Relaxed structures: P63/mmc NbSe2(0001) on Pnma TlF3(010)

8 cells of NbSe2(0001) on 3 of TlF3(010), with [1-100] along [100]; the film is strained by +1.6% and −0.4% in the plane and −0.4% along its normal. The learned potential PET-MAD placed the film on the substrate, for up to three pairs of terminations. DFT then relaxed up to 6 Å on each side of the interface, with the rest of the substrate held and the rest of the film rigid, and the same atoms of each slab alone.

The strained slab of P63/mmc NbSe2(0001) alone (16 Nb and 32 Se atoms), relaxed in r2SCAN+rVV10:
48
Lattice="0 5.9788 0 -14.0831 0 0 0 0 23.04" pbc="T T F"
Se -12.563 0.716 6.746
Se -9.042 0.716 6.746
Se -5.521 0.716 6.746
Se -2.001 0.716 6.746
Se -10.803 3.705 6.746
Se -7.282 3.705 6.746
Se -3.761 3.705 6.746
Se -0.24 3.705 6.746
Nb -12.562 2.717 8.408
Nb -9.041 2.717 8.408
Nb -5.52 2.717 8.408
Nb -2 2.717 8.408
Nb -10.802 5.706 8.408
Nb -7.281 5.706 8.408
Nb -3.76 5.706 8.408
Nb -0.239 5.706 8.408
Se -12.562 0.714 10.047
Se -9.042 0.714 10.047
Se -5.521 0.714 10.047
Se -2 0.714 10.047
Se -10.802 3.704 10.047
Se -7.281 3.704 10.047
Se -3.76 3.704 10.047
Se -0.24 3.704 10.047
Se -10.812 1.721 12.992
Se -7.291 1.721 12.992
Se -3.771 1.721 12.992
Se -0.25 1.721 12.992
Se -12.572 4.711 12.992
Se -9.052 4.711 12.992
Se -5.531 4.711 12.992
Se -2.01 4.711 12.992
Nb -12.572 2.706 14.634
Nb -9.052 2.706 14.634
Nb -5.531 2.706 14.634
Nb -2.01 2.706 14.634
Nb -10.812 5.696 14.634
Nb -7.291 5.696 14.634
Nb -3.771 5.696 14.634
Nb -0.25 5.696 14.634
Se -10.815 1.717 16.294
Se -7.295 1.717 16.294
Se -3.774 1.717 16.294
Se -0.253 1.717 16.294
Se -12.576 4.706 16.294
Se -9.055 4.706 16.294
Se -5.534 4.706 16.294
Se -2.014 4.706 16.294
